Relaxed surfaces of C2Zr3Te (R-3m)

Miller indices refer to the conventional cell with roughly a = 3.5 Å, c = 56.2 Å. A slab's termination, or an adsorbate's site, needn't be the most stable one. Unless it was free, the lattice is the bulk crystal's, which may come from another functional.

A (0001) slab (8 C, 4 Te and 12 Zr atoms), relaxed in r2SCAN with the first 14 atoms held:
24
Lattice="3.4836 0 0 0 6.0338 0 0 0 33.7468" pbc="T T F"
Zr 0 0 12.061
Zr 1.742 3.017 12.061
Te 1.742 1.006 14.236
Te 0 4.023 14.236
Zr 0 0 16.422
Zr 1.742 3.017 16.422
C 0 2.011 17.519
C 1.742 5.028 17.519
Zr 1.742 1.006 18.968
Zr 0 4.023 18.968
C 0 0 20.241
C 1.742 3.017 20.241
Zr 0 2.011 21.515
Zr 1.742 5.028 21.515
Te 0 5.964 7.467
Zr 1.742 0.98 9.645
Zr 0 4.055 9.698
C 0 1.995 10.84
C 1.742 5.047 10.823
C 1.742 1.01 22.999
C 0 4.021 22.983
Zr 0 0.023 24.056
Zr 1.742 3.009 24.089
Te 0 1.962 26.263

A (10-14) slab (16 C, 8 Te and 24 Zr atoms), relaxed in r2SCAN with the first 24 atoms held:
48
Lattice="3.4836 0 0 0 19.1735 0 0 0 29.1953" pbc="T T F"
C 1.742 5.87 11.727
Zr 0 0.323 11.889
Zr 1.742 12.688 12.322
Zr 0 7.498 12.407
Te 0 15.037 12.846
C 1.742 8.954 13.123
C 1.742 18.541 13.123
Te 0 2.871 13.399
Zr 0 10.41 13.839
Zr 1.742 5.22 13.924
Zr 0 17.585 14.356
C 1.742 12.038 14.518
C 0 6.503 14.677
Zr 1.742 0.956 14.839
Zr 0 13.321 15.271
Zr 1.742 8.131 15.356
Te 1.742 15.67 15.796
C 0 0 16.073
C 0 9.587 16.073
Te 1.742 3.504 16.349
Zr 1.742 11.043 16.789
Zr 0 5.852 16.874
Zr 1.742 18.218 17.306
C 0 12.671 17.468
Te 0 1.582 7.105
Zr 1.742 3.996 8.224
C 0 5.283 8.79
Zr 1.742 19.003 9.03
Zr 1.742 6.867 9.703
C 0 17.951 10.086
C 0 8.379 10.273
Te 1.742 2.242 10.413
Zr 0 4.556 11.023
Zr 1.742 9.795 11.053
Zr 1.742 17.034 11.381
C 0 11.425 11.677
C 1.742 7.116 17.518
Zr 0 1.507 17.814
Zr 0 8.746 18.142
Zr 1.742 13.985 18.172
Te 0 16.299 18.783
C 1.742 10.162 18.922
C 1.742 0.589 19.109
Zr 0 11.674 19.493
Zr 0 18.712 20.165
C 1.742 13.258 20.405
Zr 0 14.545 20.972
Te 1.742 16.959 22.09

A (1 0 -1 10) slab (16 C, 8 Te and 24 Zr atoms), relaxed in r2SCAN with the first 20 atoms held:
48
Lattice="3.4836 0 0 0 21.2737 0 0 0 25.8761" pbc="T T F"
Te 1.742 0.591 10.903
C 1.742 4.435 11.123
Zr 0 6.187 11.325
C 1.742 7.785 11.609
C 0 18.422 11.609
Zr 0 9.382 11.893
C 1.742 11.134 12.094
Te 1.742 14.978 12.315
Zr 0 12.576 12.462
Zr 0 20.424 12.817
Zr 1.742 17.845 13.059
Zr 1.742 4.419 13.414
Te 0 2.017 13.562
C 0 5.861 13.782
Zr 1.742 7.613 13.983
C 0 9.211 14.267
C 1.742 19.848 14.267
Zr 1.742 10.808 14.552
C 0 12.561 14.753
Te 0 16.404 14.973
Te 0 20.513 7.71
Zr 0 17.691 7.774
Zr 1.742 1.715 8.295
C 0 3.09 8.472
Zr 1.742 4.85 8.903
C 0 6.439 9.036
C 1.742 17.032 8.951
Te 0 13.447 9.304
Zr 1.742 8.033 9.393
C 0 9.725 9.565
Zr 1.742 11.156 9.819
Zr 1.742 19.065 10.132
Zr 0 16.411 10.411
Zr 0 2.979 10.823
Zr 1.742 14.017 15.053
Zr 1.742 0.584 15.465
Zr 0 19.205 15.744
Zr 0 5.84 16.057
C 1.742 7.271 16.311
Zr 0 8.962 16.483
Te 1.742 3.548 16.572
C 1.742 10.556 16.84
C 0 21.237 16.925
Zr 0 12.146 16.973
C 1.742 13.905 17.404
Zr 0 15.28 17.581
Zr 1.742 20.578 18.102
Te 1.742 17.756 18.166

A (1 1 -2 18) slab (28 C, 14 Te and 42 Zr atoms), relaxed in r2SCAN:
84
Lattice="6.0338 0 0 2.0113 21.463 0 0 0 25.3684" pbc="T T F"
Te 6.078 5.231 7.476
Zr 0.886 7.874 7.622
Te 4.101 12.783 7.58
Zr 3.146 15.378 7.872
Zr 4.249 18.304 7.876
C 5.198 1.067 8.344
C 5.105 8.683 8.293
C 4.986 16.334 8.481
C 5.964 19.294 8.519
Zr 0.915 2.055 8.613
Zr 3.271 9.761 8.623
Zr 4.11 6.821 9.094
Zr 7.84 20.548 9.077
Te 3.037 4.18 9.248
Zr 5.991 14.443 9.225
Te 7.074 11.751 9.328
Zr 6.978 17.479 9.259
C 2.075 7.948 9.554
C 1.863 0.44 9.675
C 2.021 15.391 9.739
C 3.029 18.634 9.713
Zr 3.931 1.378 9.987
Zr 6.103 8.969 10.286
Zr 1.07 6.026 10.51
Zr 4.967 19.768 10.497
Zr 3.006 13.537 10.636
Zr 4.018 16.643 10.647
Te 6.011 3.282 10.987
Te 4.043 10.834 11.118
C 6.964 21 11.12
C 5.066 7.038 11.155
C 5.059 14.522 11.247
C 6.034 17.765 11.269
Zr 0.923 0.523 11.687
Zr 3.036 8.101 11.718
Zr 7.036 15.786 12.023
Zr 1.993 18.919 11.952
Zr 4.002 5.17 12.072
Zr 6.098 12.694 12.142
Te 2.979 2.421 12.6
C 3.976 20.186 12.647
C 2.011 6.197 12.684
C 2.058 13.672 12.722
C 3.017 16.929 12.684
Te 1.043 9.973 12.768
Zr 5.97 21.164 13.227
Zr 6.054 7.224 13.296
Zr 5.031 18.072 13.346
Zr 4.041 14.938 13.416
Zr 0.986 4.293 13.65
Zr 3.099 11.871 13.681
C 6.033 16.092 14.099
C 7.008 19.335 14.122
C 4.991 5.356 14.214
C 5.103 12.857 14.248
Te 6.013 1.56 14.251
Te 4.045 9.112 14.382
Zr 2.016 17.214 14.721
Zr 3.028 20.32 14.732
Zr 2.953 6.368 14.858
Zr 7.101 14.089 14.871
Zr 3.953 3.425 15.082
Zr 6.125 11.016 15.381
C 4.013 18.466 15.629
C 2.16 11.954 15.693
C 3.005 15.223 15.655
C 1.948 4.446 15.815
Te 2.982 0.643 16.04
Te 0.986 8.214 16.121
Zr 5.09 16.378 16.109
Zr 6.077 19.414 16.144
Zr 5.946 5.573 16.274
Zr 4.228 13.309 16.291
Zr 0.751 2.633 16.745
Zr 3.108 10.339 16.755
C 6.104 14.563 16.849
C 7.082 17.523 16.888
C 4.858 11.328 17.024
C 4.952 3.711 17.075
Zr 1.784 15.553 17.493
Zr 2.888 18.479 17.496
Zr 3.136 4.52 17.747
Te 7.967 21.074 17.789
Te 3.979 7.163 17.893

A (10-17) slab (16 C, 8 Te and 24 Zr atoms), relaxed in r2SCAN with the first 21 atoms held:
48
Lattice="3.4836 0 0 -1.7418 20.0249 0 0 0 27.9007" pbc="T T F"
Zr 1.742 4.846 11.616
C 0 18.964 11.685
Zr 0 13.058 11.755
Te 1.742 15.458 11.928
C 0 6.227 12.172
Zr 1.742 7.936 12.604
Zr 1.742 18.201 13.046
Zr 1.742 0.764 13.149
C 0 9.482 13.097
Zr 1.742 11.028 13.591
C 0 12.738 14.023
Te 1.742 3.506 14.267
Zr 0 5.907 14.44
C 0 0 14.51
Zr 1.742 14.118 14.579
Te 0 16.518 14.752
C 1.742 7.287 14.996
Zr 0 8.997 15.428
C 1.742 10.543 15.922
Zr 0 19.261 15.871
Zr 0 1.824 15.973
Zr 0 18.809 7.829
Te 1.742 1.622 7.948
Zr 0 3.972 8.911
C 1.742 17.911 8.885
C 1.742 5.301 9.318
Zr 0 6.963 10.014
Zr 0 17.203 10.286
Zr 1.742 19.814 10.291
C 1.742 8.52 10.367
Zr 0 10.026 10.933
Te 0 2.466 11.311
C 1.742 11.719 11.303
Zr 0 12.109 16.321
C 1.742 13.746 16.812
Zr 1.742 6.973 17.252
Zr 0 15.188 17.325
C 1.742 1.01 17.392
Te 0 4.632 17.445
Te 1.742 17.583 17.605
C 0 8.357 17.683
Zr 1.742 10.028 18.069
Zr 0 0.171 18.596
C 0 11.551 18.62
Zr 1.742 13.102 18.963
C 0 14.815 19.636
Zr 1.742 16.166 20.018
Te 0 18.718 20.773

A (20-25) slab (28 C, 14 Te and 42 Zr atoms), relaxed in r2SCAN with the first 49 atoms held:
84
Lattice="3.4836 0 0 -1.7418 37.8293 0 0 0 29.6414" pbc="T T F"
Zr 1.742 1.049 11.776
C 0 6.592 12.047
Te 0 22.186 11.985
C 1.742 28.272 12.184
C 1.742 12.122 12.32
Te 0 34.358 12.382
Zr 0 17.665 12.591
Zr 1.742 24.486 12.691
C 0 0 12.931
Zr 1.742 8.162 12.851
Zr 0 29.668 13.011
Zr 0 13.343 13.171
Zr 1.742 20.164 13.271
Te 1.742 3.472 13.48
C 0 25.707 13.542
C 0 9.558 13.679
C 1.742 31.237 13.815
Te 1.742 15.644 13.877
Zr 0 36.78 14.086
Zr 0 5.772 14.186
Zr 1.742 27.277 14.346
C 0 19.115 14.426
Zr 1.742 10.953 14.506
Zr 0 32.458 14.666
Zr 0 1.45 14.766
C 1.742 6.993 15.037
Te 1.742 22.587 14.975
C 0 28.673 15.174
C 0 12.523 15.31
Te 1.742 34.759 15.372
Zr 1.742 18.066 15.582
Zr 0 24.887 15.681
Zr 0 8.563 15.841
C 1.742 0.401 15.921
Zr 1.742 30.069 16.001
Zr 1.742 13.744 16.161
Zr 0 20.565 16.261
Te 0 3.873 16.47
C 1.742 26.108 16.532
C 1.742 9.959 16.669
C 0 31.638 16.805
Te 0 16.045 16.867
Zr 1.742 37.181 17.077
Zr 1.742 6.173 17.176
Zr 0 27.678 17.336
C 1.742 19.516 17.416
Zr 0 11.354 17.496
Zr 1.742 32.859 17.656
Zr 1.742 1.851 17.756
Te 1.742 2.629 7.12
Zr 0 4.973 8.408
Te 1.742 21.727 8.634
Zr 0 0.744 8.917
C 1.741 6.212 9.071
Zr 0 24.067 9.898
C 0 37.455 9.892
Zr 0 7.734 10.1
Zr 0 19.857 10.428
Te 0 3.064 10.458
C 1.742 25.317 10.526
C 1.742 9.181 10.78
Zr 1.742 36.401 11.139
Zr 1.741 5.331 11.244
C 1.742 18.708 11.382
Zr 0 26.832 11.556
Zr 0 10.562 11.659
C 0 7.374 17.91
C 1.742 29.048 18.123
C 1.742 12.876 18.259
Zr 0 18.403 18.394
Te 0 35.16 18.412
Zr 1.742 8.929 18.647
Zr 0 30.512 18.788
C 0 0.804 18.968
Zr 0 14.207 19.12
C 0 10.266 19.528
C 1.742 32.016 19.827
Zr 0 37.497 19.94
Zr 1.742 11.692 20.179
Te 1.742 16.68 20.27
Zr 0 33.263 20.476
C 0 13.15 21.246
Zr 1.742 14.293 21.832
Te 1.742 35.619 21.75

A (21-34) slab (36 C, 18 Te and 54 Zr atoms), relaxed in r2SCAN:
108
Lattice="9.2167 0 0 -1.3167 18.8084 0 0 0 26.1522" pbc="T T F"
Te 2.964 3.18 6.914
Zr 4.76 5.397 7.957
Zr 4.706 1.076 8.247
Te 8.642 3.242 8.178
C 6.545 6.5 8.383
Zr 8.548 7.932 8.677
Te -0.103 15.266 8.689
C 5.201 18.76 8.719
C 1.254 9.245 8.877
Zr 1.523 5.265 9.023
Zr 7.158 17.68 8.978
Zr 3.143 10.516 9.126
Zr 1.438 1.228 9.182
C 3.444 6.397 9.268
C 5.172 12.002 9.265
Zr 7.013 13.076 9.335
C 3.388 0.097 9.64
Te 5.325 3.324 9.79
Zr 5.406 7.858 9.759
C 7.329 9.208 9.845
Zr 7.388 5.385 10.034
Zr 0.063 10.535 10.178
Zr 3.979 17.704 10.231
Zr 7.336 1.319 10.317
C 0.083 6.574 10.308
C 2.009 11.97 10.284
Te 5.855 15.459 10.293
Zr 3.914 13.195 10.501
Zr 2.023 8.008 10.629
C 0.032 0.082 10.697
C 3.954 9.377 10.826
Te 1.984 3.368 10.973
Zr 5.934 10.682 11.081
Zr 0.676 17.738 11.109
C 7.861 12.206 11.179
Zr 3.975 5.493 11.34
Zr 0.648 13.334 11.41
Zr 3.978 1.335 11.59
C 5.993 6.666 11.553
Te 2.549 15.545 11.55
Zr 7.923 8.111 11.843
C 5.951 0.169 11.968
C 0.663 9.473 12.004
Te 7.951 3.469 12.185
Zr 0.73 5.614 12.345
Zr 2.623 10.813 12.267
Zr 6.585 17.787 12.322
C 4.569 12.307 12.43
Zr 0.673 1.32 12.592
Zr 6.557 13.468 12.641
C 2.697 6.767 12.678
Te -0.69 15.634 12.714
Zr 4.619 8.234 12.865
C 2.633 0.184 13.076
C 6.583 9.589 13.076
Zr -0.669 10.943 13.287
Te 4.64 3.543 13.439
Zr 6.609 5.709 13.511
C 1.253 12.41 13.474
Zr 3.277 17.857 13.56
C 8.598 6.87 13.722
Zr 6.582 1.39 13.83
Zr 3.22 13.563 13.807
Zr 1.327 8.365 13.885
Te 5.216 15.708 13.967
C 3.287 9.704 14.148
C 8.533 0.199 14.184
Zr 5.244 11.066 14.309
Te 1.401 3.632 14.602
C 7.174 12.511 14.6
Zr -0.028 17.842 14.563
Zr 3.302 5.843 14.742
Zr -0.025 13.685 14.812
Zr 3.274 1.439 15.043
C 5.306 6.972 14.973
Zr 7.233 8.495 15.071
Te 1.966 15.809 15.179
C -0.004 9.801 15.326
C 5.234 0.287 15.455
Zr 1.927 11.169 15.523
Zr 0.036 5.982 15.651
C 3.867 12.603 15.844
Zr 5.831 17.858 15.835
Zr -0.029 1.473 15.921
Te 7.312 3.718 15.86
C 1.941 7.207 15.868
Zr 3.887 8.642 15.975
Zr 5.779 13.792 16.118
C 5.838 9.969 16.307
Zr 7.76 11.319 16.393
Te 7.842 15.853 16.362
C 1.879 0.271 16.512
Zr 6.153 6.101 16.817
C 7.995 7.175 16.887
C 0.506 12.78 16.884
Zr 0.807 8.661 17.026
Zr 2.512 17.949 16.97
Zr 2.427 13.912 17.129
Zr 6.009 1.497 17.174
C 2.696 9.932 17.275
C 7.966 0.417 17.433
Te 4.053 3.911 17.463
Zr 4.618 11.245 17.475
C 6.621 12.677 17.769
Zr -0.756 18.101 17.905
Te 4.525 15.935 17.975
Zr -0.81 13.78 18.195
Te 0.986 15.997 19.238

A (10-11) slab (16 C, 8 Te and 24 Zr atoms), relaxed in r2SCAN with the first 28 atoms held:
48
Lattice="3.4836 0 0 -1.7418 18.7738 0 0 0 30.5406" pbc="T T F"
Te 1.742 15.518 11.878
Zr 1.742 10.793 12.131
C 1.742 6.803 12.345
C 1.742 0.162 12.701
C 0 12.294 13.058
Zr 0 8.304 13.272
Te 0 3.578 13.525
Zr 1.742 17.798 13.769
Zr 1.742 13.443 14.003
C 1.742 9.629 14.208
Zr 1.742 5.815 14.412
Zr 1.742 1.461 14.646
Te 0 15.68 14.89
Zr 0 10.955 15.144
C 0 6.965 15.358
C 0 0.323 15.714
C 1.742 12.456 16.07
Zr 1.742 8.465 16.284
Te 1.742 3.74 16.538
Zr 0 17.959 16.782
Zr 0 13.605 17.016
C 0 9.791 17.22
Zr 0 5.977 17.425
Zr 0 1.623 17.658
Te 1.742 15.842 17.903
Zr 1.742 11.116 18.156
C 1.742 7.126 18.37
C 1.742 0.485 18.726
Te 0 3.237 7.116
Zr 1.742 5.467 8.58
Zr 1.742 1.236 8.772
C 0 6.654 9.339
C 0 0.055 9.667
Te 1.742 3.421 10.487
Zr 1.742 8.061 10.47
Zr 0 17.677 10.814
C 0 9.492 11.24
Zr 0 5.607 11.446
Zr 0 1.344 11.672
C 0 12.583 19.044
Zr 0 8.601 19.133
Zr 1.742 18.073 19.621
Zr 1.742 13.841 20.012
C 1.742 9.901 20.116
Zr 0 11.25 20.865
Te 0 16.242 21.372
C 1.742 12.635 22.045
Zr 0 13.725 22.719
